Relaxed structures from a DFT study of Fe on C's site in SiC (P63mc)

They can include metastable forms and reference structures, such as a clean host or a free molecule. Learned potentials proposed many of the starting structures, and made any amorphous part.

A periodic cell (C47FeSi48, charge +3, atomic moments summing to 1 μB), relaxed in r2SCAN:
96
Lattice="0 0 10.0772 9.2335 5.3309 0 0 10.6619 0" pbc="T T T"
Si 0.003 5.339 0.006
Si 1.548 7.996 0.008
Si 3.086 10.66 0.006
Si 6.16 10.67 0.008
C 1.643 2.726 1.842
C 0.005 5.329 1.897
C 3.088 5.347 1.89
C 6.141 5.322 1.877
C 1.538 8.003 1.897
C 4.593 8.019 1.877
C 3.078 10.667 1.897
C 6.162 10.657 1.897
C 4.636 13.329 1.89
C 7.702 13.296 1.877
C 9.224 5.345 1.952
C 7.702 7.981 1.952
Si 0.153 1.865 2.239
Si 4.605 4.436 2.52
Si 1.556 4.484 2.51
Si 0.011 7.106 2.524
Si 3.072 7.117 2.52
Si 6.067 7.108 2.47
Si 1.562 9.764 2.545
Si 4.621 9.784 2.524
Si 7.698 9.798 2.545
Si 3.123 12.433 2.51
Si 6.16 12.43 2.52
Si 7.65 15.028 2.47
Fe 8.062 6.433 3.672
C 1.522 4.444 4.404
C 4.597 4.432 4.416
C 7.663 4.476 4.393
C 0.008 7.12 4.42
C 3.095 7.109 4.416
C 6.168 7.064 4.394
C 1.567 9.761 4.429
C 4.631 9.776 4.42
C 7.697 9.804 4.43
C 3.07 12.423 4.404
C 6.164 12.452 4.416
Si 1.661 2.736 5.09
Si -0.001 5.349 5.064
Si 3.084 5.338 5.054
Si 6.094 5.295 5.092
Si 1.551 7.981 5.065
Si 4.613 8.014 5.059
Si 7.621 8.096 5.127
Si 0.05 10.549 5.127
Si 3.094 10.652 5.064
Si 6.149 10.681 5.065
Si 4.625 13.33 5.054
Si 7.708 13.316 5.059
C 1.527 2.658 6.931
C 0.004 5.336 6.94
C 3.079 5.336 6.928
C 6.152 5.329 6.947
C 1.545 7.994 6.942
C 4.627 7.998 6.933
C 3.084 10.663 6.939
C 6.157 10.668 6.942
C 4.621 13.325 6.928
C 7.701 13.335 6.933
C 0.004 0.002 6.96
C 7.698 7.999 6.96
Si 0 3.571 7.574
Si 3.106 3.57 7.556
Si 1.543 6.221 7.575
Si 4.613 6.225 7.571
Si 7.689 6.215 7.567
Si 0.009 8.87 7.579
Si 3.079 8.887 7.569
Si 6.148 8.899 7.579
Si 1.554 11.541 7.574
Si 4.621 11.553 7.574
Si 7.697 11.55 7.57
Si 6.159 14.209 7.571
C 3.101 3.567 9.438
C 1.542 0.894 9.468
C 0.006 3.553 9.468
C 1.541 6.221 9.464
C 4.618 6.228 9.456
C 7.688 6.215 9.46
C 0.005 8.886 9.477
C 3.079 8.891 9.457
C 6.16 8.888 9.477
C 7.7 11.548 9.457
C 4.62 11.551 9.463
C 6.163 14.212 9.456
Si 1.576 2.687 10.02
Si 3.082 5.343 10.076
Si 6.141 5.322 10.062
Si 9.222 5.334 10.055
Si 4.607 8.003 10.068
Si 7.693 7.985 10.055
Si 4.63 13.325 10.076
Si 7.695 13.315 10.068

A periodic cell (C47FeSi48, charge +3, atomic moments summing to 2.8 μB), relaxed in r2SCAN:
96
Lattice="0 0 10.0772 9.2335 5.3309 0 0 10.6619 0" pbc="T T T"
Si 0.005 5.34 0.003
Si 1.548 7.995 0.007
Si 3.089 10.662 0.003
Si 6.16 10.67 0.006
C 0.005 0.003 1.9
C 1.625 2.715 1.852
C 0.007 5.334 1.893
C 3.09 5.343 1.889
C 6.152 5.329 1.884
C 1.543 8.001 1.894
C 4.598 8.017 1.881
C 7.699 7.999 1.899
C 3.084 10.667 1.893
C 6.162 10.663 1.894
C 4.633 13.332 1.889
C 7.703 13.301 1.881
Si 0.118 1.845 2.244
Si 4.61 4.439 2.516
Si 1.553 4.478 2.507
Si 0.013 7.108 2.521
Si 3.075 7.113 2.518
Si 6.095 7.12 2.452
Si 1.564 9.765 2.524
Si 4.623 9.786 2.521
Si 7.7 9.799 2.524
Si 3.116 12.434 2.506
Si 6.158 12.434 2.518
Si 7.674 15.046 2.452
Fe 8.042 6.42 3.841
C 1.521 4.442 4.402
C 4.601 4.434 4.412
C 7.687 4.453 4.413
C 0.007 7.119 4.416
C 3.089 7.102 4.413
C 6.161 7.096 4.413
C 1.585 9.747 4.418
C 4.629 9.775 4.416
C 7.695 9.827 4.418
C 3.068 12.423 4.402
C 6.155 12.45 4.413
Si 1.651 2.73 5.084
Si 3.083 5.335 5.053
Si 6.09 5.293 5.1
Si 0.004 5.356 5.058
Si 1.555 7.969 5.059
Si 4.599 8.014 5.057
Si 3.101 10.652 5.057
Si 6.139 10.69 5.058
Si 4.622 13.329 5.053
Si 7.701 13.303 5.057
Si 7.576 8.167 5.17
Si 0.089 10.475 5.169
C 1.522 2.656 6.927
C 0.005 5.337 6.933
C 3.077 5.334 6.927
C 6.152 5.329 6.949
C 1.544 7.992 6.936
C 4.62 7.997 6.933
C 3.085 10.663 6.933
C 6.155 10.668 6.936
C 4.619 13.325 6.927
C 7.697 13.33 6.933
C 7.693 8.01 6.98
C 0.011 10.654 6.98
Si 0.005 3.577 7.576
Si 3.102 3.568 7.557
Si 1.543 6.22 7.573
Si 4.61 6.226 7.573
Si 7.689 6.216 7.57
Si 0.008 8.855 7.586
Si 3.077 8.887 7.568
Si 6.134 8.906 7.586
Si 1.562 11.542 7.576
Si 7.696 11.549 7.568
Si 4.62 11.553 7.573
Si 6.158 14.206 7.573
C 3.097 3.565 9.441
C 1.548 0.896 9.461
C 0.012 3.558 9.461
C 1.544 6.222 9.461
C 4.619 6.228 9.458
C 7.694 6.219 9.456
C 0.004 8.879 9.47
C 3.078 8.891 9.455
C 6.153 8.891 9.47
C 7.7 11.547 9.455
C 4.622 11.553 9.461
C 6.164 14.214 9.458
Si 1.571 2.684 10.028
Si 7.694 7.998 10.041
Si 0.002 10.66 10.041
Si 3.082 5.342 10.075
Si 6.148 5.327 10.061
Si 4.607 8.004 10.069
Si 4.628 13.325 10.075
Si 7.697 13.315 10.069

A periodic cell (C47FeSi48, charge +3, atomic moments summing to 2.7 μB), relaxed in r2SCAN:
96
Lattice="0 0 10.0772 9.2335 5.3309 0 0 10.6619 0" pbc="T T T"
Si 1.552 2.668 0.003
Si 0.008 5.335 0.008
Si 3.07 5.321 0.006
Si 4.614 7.994 0.003
Si 6.155 10.666 0.006
Si 4.612 13.31 0.009
Si 7.692 13.306 0.003
Fe 7.983 6.049 1.385
C 1.585 2.687 1.897
C 0.009 5.316 1.898
C 3.089 5.338 1.894
C 6.152 5.333 1.891
C 1.518 7.988 1.883
C 4.595 8.003 1.893
C 7.684 7.989 1.891
C 6.153 10.636 1.895
C 3.066 10.672 1.889
C 4.629 13.318 1.898
C 7.696 13.268 1.896
Si 1.557 4.462 2.545
Si 0.001 7.076 2.546
Si 3.082 7.096 2.544
Si 4.625 9.766 2.543
Si 3.098 12.445 2.549
Si 6.143 12.406 2.545
Si 4.601 4.416 2.551
Si 6.077 7.146 2.595
Si 1.674 9.685 2.586
Si 7.704 9.792 2.551
Si 0.098 1.946 2.656
Si 7.595 14.928 2.652
C 1.548 4.437 4.429
C 4.622 4.437 4.43
C 0.003 7.091 4.428
C 3.081 7.102 4.425
C 6.154 7.103 4.447
C 1.538 9.768 4.424
C 4.618 9.766 4.425
C 7.697 9.763 4.43
C 3.087 12.436 4.431
C 6.159 12.425 4.429
C 0.018 1.782 4.477
C 7.694 15.076 4.474
Si 1.574 2.677 5.079
Si 0.009 5.318 5.06
Si 3.081 5.326 5.058
Si 6.146 5.324 5.07
Si 1.539 7.966 5.055
Si 4.606 7.998 5.067
Si 7.691 8.001 5.072
Si 0.007 10.652 5.059
Si 3.099 10.669 5.056
Si 6.157 10.653 5.058
Si 4.628 13.318 5.06
Si 7.699 13.281 5.077
C 1.554 2.664 6.949
C 0.007 5.321 6.94
C 3.086 5.323 6.939
C 1.55 7.985 6.932
C 4.62 7.99 6.941
C 0.014 10.647 6.939
C 3.088 10.65 6.932
C 6.162 10.651 6.938
C 4.623 13.319 6.94
C 7.697 13.306 6.948
C 6.162 5.321 6.954
C 7.703 7.988 6.956
Si 7.706 6.208 7.532
Si 0.01 8.852 7.536
Si 1.568 11.55 7.537
Si 0.018 3.554 7.562
Si 3.094 3.551 7.573
Si 1.547 6.206 7.564
Si 4.612 6.218 7.558
Si 3.084 8.876 7.563
Si 6.152 8.883 7.559
Si 4.629 11.543 7.564
Si 7.701 11.53 7.572
Si 6.16 14.194 7.561
C 0.014 8.834 9.439
C 1.586 11.554 9.441
C 3.088 3.549 9.468
C 0.018 3.556 9.46
C 1.545 6.209 9.461
C 4.599 6.224 9.454
C 7.687 6.218 9.465
C 3.083 8.877 9.461
C 6.141 8.892 9.454
C 4.624 11.544 9.462
C 7.7 11.537 9.468
C 6.157 14.193 9.458
Si 0.094 10.6 9.866
Si 6.073 5.283 10.016
Si 7.691 8.082 10.016
Si 1.559 7.972 10.068
Si 3.105 10.647 10.072

A periodic cell (C47FeSi48, charge +2, atomic moments summing to 1.9 μB), relaxed in r2SCAN:
96
Lattice="0 0 10.0772 9.2335 5.3309 0 0 10.6619 0" pbc="T T T"
Si 1.551 2.663 0.011
Si 0.01 5.332 0.013
Si 3.076 5.32 0.009
Si 4.62 7.989 0.007
Si 6.16 10.661 0.009
Si 4.617 13.31 0.013
Si 7.698 13.311 0.01
Fe 8.049 6.015 1.369
C 1.571 2.685 1.905
C 0.003 5.319 1.903
C 3.079 5.34 1.896
C 6.123 5.343 1.894
C 1.513 7.993 1.883
C 4.6 8.001 1.896
C 7.663 8.008 1.896
C 6.146 10.642 1.897
C 3.062 10.673 1.885
C 4.623 13.321 1.902
C 7.689 13.282 1.904
Si 3.09 1.786 2.545
Si 4.604 4.429 2.549
Si 1.549 4.46 2.544
Si 3.082 7.103 2.538
Si 4.62 9.763 2.538
Si 6.141 12.413 2.544
Si 9.225 12.412 2.544
Si 0.066 1.915 2.645
Si 6.105 7.129 2.582
Si 1.638 9.708 2.567
Si 7.693 9.781 2.55
Si 7.608 14.974 2.636
C 1.545 4.44 4.431
C 4.617 4.435 4.432
C 0.001 7.093 4.429
C 3.081 7.103 4.422
C 6.159 7.1 4.445
C 1.531 9.772 4.418
C 4.617 9.765 4.422
C 7.696 9.768 4.433
C 3.085 12.436 4.43
C 6.156 12.426 4.431
C 0.021 1.789 4.48
C 7.689 15.072 4.474
Si 1.539 7.971 5.048
Si 3.095 10.666 5.048
Si 1.569 2.677 5.077
Si 0.006 5.319 5.06
Si 3.081 5.326 5.056
Si 6.146 5.322 5.067
Si 4.613 7.994 5.06
Si 7.692 8.001 5.07
Si 6.157 10.653 5.057
Si 4.625 13.32 5.06
Si 7.695 13.288 5.075
Si 9.232 15.988 5.056
C 1.555 2.665 6.949
C 0.007 5.32 6.942
C 3.086 5.323 6.939
C 1.552 7.984 6.926
C 4.622 7.988 6.937
C 0.011 10.649 6.939
C 3.089 10.649 6.926
C 6.162 10.65 6.939
C 4.625 13.318 6.942
C 7.698 13.305 6.947
C 6.161 5.319 6.951
C 7.702 7.988 6.954
Si 7.7 6.21 7.547
Si 0.012 8.852 7.533
Si 1.569 11.549 7.534
Si 0.016 3.55 7.567
Si 3.094 3.55 7.576
Si 1.548 6.205 7.564
Si 4.617 6.215 7.563
Si 3.087 8.875 7.56
Si 6.155 8.88 7.563
Si 4.63 11.542 7.565
Si 7.702 11.531 7.575
Si 6.163 14.197 7.567
C 0.023 8.827 9.427
C 1.595 11.552 9.43
C 3.09 3.546 9.471
C 0.021 3.555 9.463
C 1.548 6.206 9.461
C 4.608 6.218 9.456
C 7.692 6.216 9.459
C 3.087 8.875 9.459
C 6.148 8.887 9.456
C 4.629 11.542 9.462
C 7.703 11.538 9.47
C 6.162 14.191 9.462
Si 0.103 10.594 9.867
Si 7.7 8.072 10.048
Si 6.089 5.28 10.051
Si 1.56 7.97 10.067
Si 3.106 10.648 10.068

A periodic cell (C91FeSi92, charge -2), relaxed in r2SCAN:
184
Lattice="1.5389 7.9964 10.0772 10.7724 7.9964 0 -9.2335 10.6619 0" pbc="T T T"
Si -1.52 2.639 0.016
Si -0.003 5.328 -0.001
Si 3.086 5.348 0.004
Si 6.149 5.331 0.001
Si 3.062 16.023 0.015
Si 1.281 18.51 0.382
Fe -7.847 11.462 1.318
C 1.598 2.789 1.883
C -0.008 5.345 1.889
C 3.084 5.365 1.891
C -4.61 7.985 1.889
C -1.543 8.001 1.883
C 1.525 8.002 1.885
C 4.588 8.008 1.884
C 7.589 8.008 1.878
C -3.047 10.649 1.886
C -6.021 10.651 1.883
C 0.009 10.658 1.881
C 3.077 10.664 1.881
C 6.148 10.669 1.883
C 9.211 10.673 1.902
C -4.606 13.332 1.887
C -1.553 13.299 1.884
C 1.536 13.315 1.882
C 4.62 13.323 1.885
C 7.695 13.332 1.886
C -0.044 15.896 1.879
C -3.091 15.988 1.889
C 3.073 15.966 1.901
Si -0.07 17.73 2.303
Si -1.542 4.446 2.524
Si 1.548 4.47 2.516
Si -3.077 7.106 2.517
Si -0.011 7.113 2.518
Si 3.067 7.125 2.522
Si 6.114 7.105 2.52
Si -4.588 9.768 2.512
Si -1.526 9.774 2.519
Si 1.541 9.775 2.517
Si 4.614 9.779 2.514
Si 7.681 9.772 2.514
Si 10.809 9.877 2.538
Si -6.136 12.449 2.545
Si -3.083 12.422 2.514
Si -0.004 12.432 2.514
Si 3.078 12.439 2.513
Si 6.157 12.441 2.514
Si -4.628 15.107 2.517
Si -1.566 15.07 2.519
Si 1.529 15.091 2.513
Si 4.618 15.1 2.519
Si 3.185 17.748 2.536
C 0.027 17.785 4.302
C 1.539 4.463 4.418
C -0.005 7.112 4.412
C 3.076 7.116 4.416
C -4.597 9.768 4.415
C -1.532 9.773 4.417
C 1.54 9.774 4.411
C 4.615 9.776 4.407
C 7.692 9.778 4.406
C -6.155 12.44 4.428
C -3.08 12.439 4.414
C -0.002 12.435 4.413
C 3.078 12.442 4.406
C 6.158 12.44 4.411
C 9.233 12.448 4.419
C -4.626 15.107 4.417
C -1.547 15.102 4.411
C 1.541 15.098 4.407
C 4.623 15.1 4.413
C 7.698 15.106 4.415
C 3.099 17.75 4.428
C -3.082 17.765 4.407
C 1.533 20.461 4.43
Si 0.002 5.338 5.048
Si -1.536 7.998 5.047
Si 1.534 7.997 5.047
Si 4.618 7.998 5.041
Si -3.072 10.662 5.039
Si 0.004 10.657 5.047
Si 3.077 10.665 5.039
Si 6.154 10.661 5.033
Si 9.229 10.669 5.041
Si -4.62 13.329 5.042
Si -1.54 13.327 5.038
Si 1.537 13.326 5.034
Si 4.617 13.327 5.036
Si 7.695 13.331 5.04
Si -3.084 15.992 5.038
Si 0.004 16.01 4.991
Si 3.082 15.985 5.039
Si 6.159 15.994 5.037
Si -1.521 18.654 4.991
Si 1.55 18.663 4.985
Si 4.628 18.652 5.031
Si 3.078 21.338 5.035
Si -6.163 16.004 5.05
C 1.532 7.992 6.923
C -3.075 10.669 6.927
C 0 10.653 6.936
C 3.075 10.665 6.914
C 6.157 10.663 6.918
C -4.618 13.332 6.93
C -1.538 13.327 6.926
C 1.538 13.329 6.921
C 4.617 13.328 6.922
C 7.69 13.329 6.928
C 10.769 13.33 6.937
C -6.164 15.999 6.939
C -3.078 15.991 6.925
C -0.001 16.003 6.897
C 3.077 15.986 6.927
C 6.153 15.995 6.923
C 9.232 15.994 6.935
C -4.614 18.654 6.914
C -1.528 18.654 6.894
C 1.539 18.657 6.897
C 4.622 18.659 6.924
C -0.007 21.326 6.926
C 3.079 21.327 6.927
Si 0.002 14.224 7.543
Si -1.538 16.885 7.542
Si 1.537 16.885 7.539
Si -3.074 19.545 7.546
Si 0.004 19.542 7.539
Si 3.076 19.545 7.542
Si 0.013 8.87 7.597
Si 3.074 8.882 7.59
Si -1.532 11.549 7.566
Si 1.54 11.546 7.556
Si 4.616 11.547 7.558
Si 7.691 11.55 7.56
Si -3.078 14.217 7.559
Si 3.077 14.211 7.558
Si 6.152 14.22 7.558
Si 9.23 14.216 7.565
Si -7.702 16.9 7.598
Si -4.622 16.885 7.558
Si 4.613 16.882 7.552
Si 7.69 16.887 7.555
Si 6.156 19.551 7.557
Si 1.536 22.209 7.555
Si 4.613 22.22 7.568
C 3.236 8.976 9.361
C 1.534 11.556 9.445
C 4.648 11.592 9.445
C 0 14.222 9.442
C -4.615 16.874 9.446
C -1.539 16.879 9.442
C 1.534 16.883 9.439
C 4.604 16.883 9.447
C 7.665 16.893 9.441
C 0.013 19.536 9.437
C 3.082 19.543 9.441
C -3.025 19.551 9.438
C 6.155 19.554 9.45
C 1.526 22.184 9.442
C -1.53 11.549 9.458
C -3.076 14.215 9.452
C 3.075 14.219 9.453
C 6.157 14.233 9.45
C 9.222 14.212 9.458
C 10.731 16.867 9.483
C -1.538 22.213 9.453
C 4.613 22.221 9.46
C 3.043 24.851 9.484
Si 3.101 10.691 10.031
Si -4.579 18.664 10.029
Si -1.536 13.326 10.074
Si -3.081 15.994 10.076
Si -0.004 15.995 10.069
Si 3.068 15.995 10.073
Si 6.143 16.004 10.074
Si 9.194 16.001 10.075
Si -1.52 18.656 10.074
Si 1.544 18.658 10.067
Si 4.617 18.66 10.069
Si 7.695 18.665 10.073
Si -3.079 21.321 10.075
Si -0.007 21.308 10.071
Si 3.076 21.321 10.07
Si 6.151 21.332 10.075
Si 1.524 23.953 10.075

A periodic cell (C91FeSi92), relaxed in r2SCAN:
184
Lattice="1.5389 7.9964 10.0772 10.7724 7.9964 0 -9.2335 10.6619 0" pbc="T T T"
Si -1.534 2.656 0.003
Si 3.081 5.328 -0.001
Si 0.004 10.665 -0.001
Si 3.083 10.662 -0.001
Si -4.619 13.326 0.002
Si 3.073 16.003 0.005
Fe -8.319 11.189 1.516
C 1.543 2.662 1.885
C -0.001 5.337 1.887
C 3.086 5.328 1.886
C -4.616 8.002 1.887
C -1.535 8.003 1.883
C 1.551 7.998 1.883
C 4.646 7.997 1.884
C 7.77 8.027 1.863
C -6.158 10.669 1.885
C -3.079 10.67 1.885
C 0.003 10.664 1.886
C 3.083 10.657 1.886
C 6.154 10.663 1.883
C 9.183 10.733 1.898
C -4.613 13.331 1.89
C -1.523 13.348 1.885
C 1.544 13.315 1.885
C 4.631 13.306 1.886
C 7.684 13.354 1.881
C 3.114 15.912 1.9
C -3.055 16.008 1.88
C 0.064 16.04 1.866
Si 0.217 17.893 2.42
Si 1.538 4.441 2.517
Si -1.562 4.487 2.521
Si -3.079 7.121 2.513
Si 0.007 7.115 2.511
Si 3.097 7.109 2.513
Si 6.214 7.121 2.506
Si -4.621 9.777 2.52
Si -1.537 9.779 2.514
Si 1.544 9.774 2.514
Si 4.623 9.775 2.515
Si 7.69 9.795 2.515
Si 0.005 12.442 2.514
Si 3.085 12.432 2.517
Si 6.163 12.436 2.515
Si -3.068 12.453 2.517
Si -4.598 15.111 2.514
Si -1.5 15.146 2.506
Si 1.558 15.085 2.517
Si 4.644 15.065 2.526
Si 10.677 9.919 2.635
Si -6.147 12.446 2.55
Si 3.155 17.613 2.636
C 1.548 4.452 4.407
C 0.005 7.114 4.401
C 3.092 7.111 4.405
C -4.606 9.777 4.413
C -1.533 9.78 4.405
C 1.545 9.777 4.407
C 4.624 9.776 4.41
C 7.7 9.787 4.412
C -6.157 12.439 4.432
C -3.07 12.449 4.411
C 0.006 12.445 4.407
C 3.083 12.436 4.413
C 6.16 12.439 4.411
C 9.228 12.454 4.412
C -4.6 15.11 4.406
C -1.517 15.124 4.401
C 1.554 15.101 4.414
C 4.629 15.094 4.421
C 7.696 15.109 4.404
C -3.051 17.78 4.401
C 0.059 17.805 4.365
C 3.114 17.73 4.49
C 1.522 20.489 4.489
Si -0.001 5.337 5.022
Si -1.54 8 5.019
Si 1.547 7.998 5.021
Si 4.633 8 5.028
Si -3.069 10.669 5.033
Si 0.005 10.669 5.023
Si 3.084 10.66 5.035
Si 6.159 10.665 5.037
Si -4.609 13.334 5.041
Si -1.528 13.342 5.029
Si 1.545 13.327 5.036
Si 4.622 13.32 5.042
Si 7.692 13.336 5.037
Si -6.141 15.996 5.024
Si -3.059 16.004 5.028
Si 0.026 16.019 5.011
Si 6.162 15.993 5.037
Si -1.505 18.668 5.011
Si 1.569 18.677 5.044
Si 9.214 10.689 5.075
Si 3.092 15.964 5.079
Si 4.636 18.654 5.061
Si 3.084 21.345 5.059
C 1.535 7.992 6.908
C -3.071 10.667 6.921
C 0 10.671 6.905
C 3.076 10.656 6.927
C 6.156 10.662 6.925
C -4.609 13.331 6.928
C -1.533 13.337 6.919
C 1.541 13.326 6.925
C 4.618 13.321 6.93
C 7.691 13.33 6.925
C 10.763 13.321 6.899
C -6.145 15.989 6.907
C -3.071 15.998 6.919
C 0.01 16.007 6.91
C 6.155 15.993 6.924
C 9.223 15.99 6.897
C -4.614 18.658 6.921
C -1.526 18.661 6.911
C 1.552 18.667 6.934
C 4.627 18.661 6.941
C -0.013 21.333 6.949
C 3.085 21.332 6.94
C 3.083 15.979 6.953
Si -0.023 8.892 7.505
Si 0.006 14.226 7.548
Si 9.234 14.218 7.542
Si -7.699 16.856 7.507
Si -4.614 16.88 7.549
Si -1.531 16.888 7.548
Si 7.694 16.884 7.547
Si 3.075 8.879 7.551
Si 1.535 11.549 7.551
Si 4.618 11.544 7.559
Si -1.534 11.558 7.553
Si 7.687 11.555 7.568
Si -3.072 14.222 7.554
Si 3.079 14.206 7.568
Si 6.155 14.216 7.558
Si 1.545 16.886 7.559
Si 4.621 16.88 7.565
Si -3.072 19.547 7.551
Si 0.004 19.55 7.56
Si 3.088 19.553 7.566
Si 6.165 19.55 7.561
Si 1.536 22.214 7.557
Si 4.625 22.216 7.562
C -1.533 11.554 9.45
C 1.529 11.553 9.447
C -3.075 14.219 9.448
C 0.003 14.223 9.446
C 9.236 14.218 9.439
C -4.618 16.872 9.446
C -1.537 16.885 9.446
C 7.687 16.885 9.441
C 10.72 16.893 9.373
C -3.075 19.547 9.447
C 1.536 22.204 9.448
C 3.061 24.825 9.375
C 3.082 8.886 9.451
C 4.617 11.548 9.451
C 3.08 14.21 9.458
C 6.157 14.216 9.451
C 1.543 16.884 9.453
C 4.621 16.881 9.456
C 0.002 19.548 9.454
C 3.084 19.548 9.456
C 6.161 19.549 9.451
C -1.544 22.216 9.458
C 4.622 22.217 9.456
Si 1.441 7.94 9.9
Si 3.062 10.678 10.061
Si -1.537 13.333 10.071
Si 1.536 13.33 10.076
Si 7.701 13.333 10.072
Si -3.075 15.993 10.073
Si 0.002 15.998 10.072
Si 3.082 15.992 10.074
Si 6.161 15.994 10.073
Si 9.226 16.002 10.054
Si -4.607 18.636 10.06
Si -1.537 18.661 10.073
Si 7.699 18.661 10.072
Si -0.001 21.326 10.075
Si 3.081 21.325 10.076
Si 6.161 21.324 10.076
Si 1.542 23.978 10.056

A periodic cell (C91FeSi92, charge +2, atomic moments summing to 1.9 μB), relaxed in r2SCAN:
184
Lattice="1.5389 7.9964 10.0772 10.7724 7.9964 0 -9.2335 10.6619 0" pbc="T T T"
Si 6.152 5.332 -0.001
Si 1.539 7.998 -0.001
Si 0 10.662 -0.001
Si 3.079 10.66 0.001
Si -4.619 13.326 0.004
Si -1.545 13.324 0.001
Si 1.538 13.323 0.001
Fe 2.354 19.126 1.529
C 1.529 2.644 1.884
C -0.003 5.334 1.887
C 3.081 5.325 1.886
C -4.618 7.998 1.887
C -1.539 8 1.884
C 1.543 7.998 1.887
C 4.633 7.993 1.886
C 7.741 8.018 1.869
C -6.18 10.663 1.886
C -3.084 10.667 1.884
C -0.002 10.663 1.885
C 3.08 10.658 1.887
C 6.153 10.66 1.886
C 9.183 10.717 1.881
C -4.618 13.328 1.892
C -1.534 13.339 1.887
C 1.54 13.318 1.888
C 4.625 13.304 1.886
C 7.679 13.347 1.882
C 3.101 15.919 1.883
C -3.065 16 1.885
C 0.042 16.02 1.871
Si -1.567 4.498 2.523
Si 1.539 4.465 2.523
Si -3.075 7.118 2.519
Si 0.003 7.118 2.514
Si 3.084 7.111 2.517
Si 6.18 7.112 2.515
Si -4.598 9.764 2.528
Si -1.536 9.775 2.515
Si 1.54 9.775 2.514
Si 4.615 9.771 2.517
Si 7.676 9.785 2.525
Si -3.071 12.445 2.523
Si -0.001 12.438 2.516
Si 3.079 12.428 2.52
Si 6.158 12.431 2.521
Si -4.606 15.11 2.52
Si -1.524 15.123 2.516
Si 1.541 15.078 2.526
Si 4.651 15.052 2.528
Si 0.09 17.82 2.477
Si -6.133 12.451 2.554
Si 10.676 10.041 2.679
Si 3.262 17.55 2.681
C 1.544 4.444 4.41
C -0.002 7.109 4.407
C 3.084 7.108 4.411
C -4.614 9.776 4.415
C -1.54 9.776 4.407
C 1.539 9.771 4.41
C 4.619 9.773 4.412
C 7.695 9.78 4.416
C -6.156 12.438 4.431
C -3.074 12.445 4.414
C 0.002 12.443 4.407
C 3.077 12.433 4.414
C 6.155 12.437 4.415
C 9.225 12.446 4.414
C -4.604 15.107 4.41
C -1.526 15.116 4.406
C 1.547 15.1 4.415
C 4.621 15.094 4.42
C 7.689 15.106 4.41
C -3.062 17.774 4.407
C 0.035 17.791 4.385
C 3.105 17.743 4.488
C 1.53 20.473 4.487
Si -0.005 5.335 5.027
Si -1.546 7.999 5.021
Si 1.539 7.995 5.019
Si 4.625 7.998 5.027
Si -3.069 10.668 5.037
Si 0 10.667 5.019
Si 3.077 10.656 5.031
Si 6.15 10.664 5.04
Si -4.603 13.335 5.046
Si -1.531 13.335 5.034
Si 1.54 13.319 5.039
Si 4.615 13.314 5.044
Si 7.683 13.334 5.041
Si -6.141 15.995 5.025
Si -3.064 15.999 5.035
Si 0.013 15.998 5.027
Si 6.157 15.99 5.045
Si -1.528 18.665 5.028
Si 9.198 10.686 5.082
Si 3.082 15.949 5.086
Si 1.547 18.662 5.054
Si 4.644 18.664 5.076
Si 3.098 21.345 5.074
C 1.531 7.989 6.924
C -3.076 10.665 6.924
C -0.004 10.672 6.907
C 3.073 10.656 6.93
C 6.153 10.661 6.929
C -4.611 13.328 6.93
C -1.537 13.333 6.922
C 1.538 13.323 6.926
C 4.615 13.32 6.931
C 7.69 13.329 6.928
C 10.762 13.317 6.908
C -6.143 15.984 6.91
C -3.073 15.996 6.924
C 0.004 15.999 6.916
C 6.152 15.992 6.928
C 9.219 15.989 6.905
C -4.616 18.656 6.926
C -1.534 18.66 6.918
C 1.545 18.662 6.929
C 4.624 18.659 6.945
C -0.012 21.329 6.948
C 3.083 21.327 6.943
C 3.079 15.981 6.95
Si -0.035 8.901 7.489
Si 3.081 8.883 7.523
Si 1.532 11.552 7.547
Si 9.228 14.216 7.546
Si -7.695 16.842 7.492
Si -4.61 16.876 7.546
Si 4.616 11.547 7.557
Si -1.542 11.558 7.55
Si 7.684 11.556 7.57
Si -3.072 14.219 7.556
Si 0.002 14.22 7.552
Si 3.076 14.205 7.568
Si 6.151 14.216 7.56
Si -1.533 16.884 7.551
Si 1.538 16.881 7.563
Si 4.618 16.877 7.568
Si 7.687 16.884 7.55
Si -3.073 19.548 7.551
Si 0 19.545 7.563
Si 3.082 19.546 7.569
Si 6.163 19.549 7.565
Si 1.535 22.209 7.562
Si 4.627 22.208 7.562
C -1.541 11.555 9.448
C 1.53 11.553 9.448
C -0.001 14.22 9.448
C 9.233 14.215 9.444
C -4.617 16.872 9.447
C -1.539 16.882 9.448
C 7.686 16.882 9.446
C 10.715 16.904 9.39
C 3.07 24.814 9.392
C 3.072 8.879 9.464
C 4.614 11.547 9.455
C -3.078 14.217 9.45
C 3.076 14.212 9.458
C 6.153 14.214 9.454
C 1.539 16.883 9.453
C 4.617 16.88 9.457
C -3.079 19.546 9.451
C -0.003 19.546 9.453
C 3.079 19.547 9.457
C 6.158 19.545 9.454
C -1.548 22.213 9.46
C 1.533 22.203 9.452
C 4.62 22.207 9.454
Si 1.444 7.941 9.716
Si 3.069 10.693 10.049
Si -4.591 18.634 10.05
Si -0.008 10.678 10.061
Si -1.54 13.334 10.07
Si 1.534 13.338 10.073
Si 4.615 13.331 10.076
Si -3.068 15.987 10.072
Si 0.002 15.996 10.073
Si 6.152 15.991 10.076
Si 9.209 15.991 10.06
Si -1.535 18.655 10.073
Si 7.693 18.657 10.074
Si 6.162 21.317 10.075
Si 1.525 23.969 10.063
Si 4.629 23.973 10.064
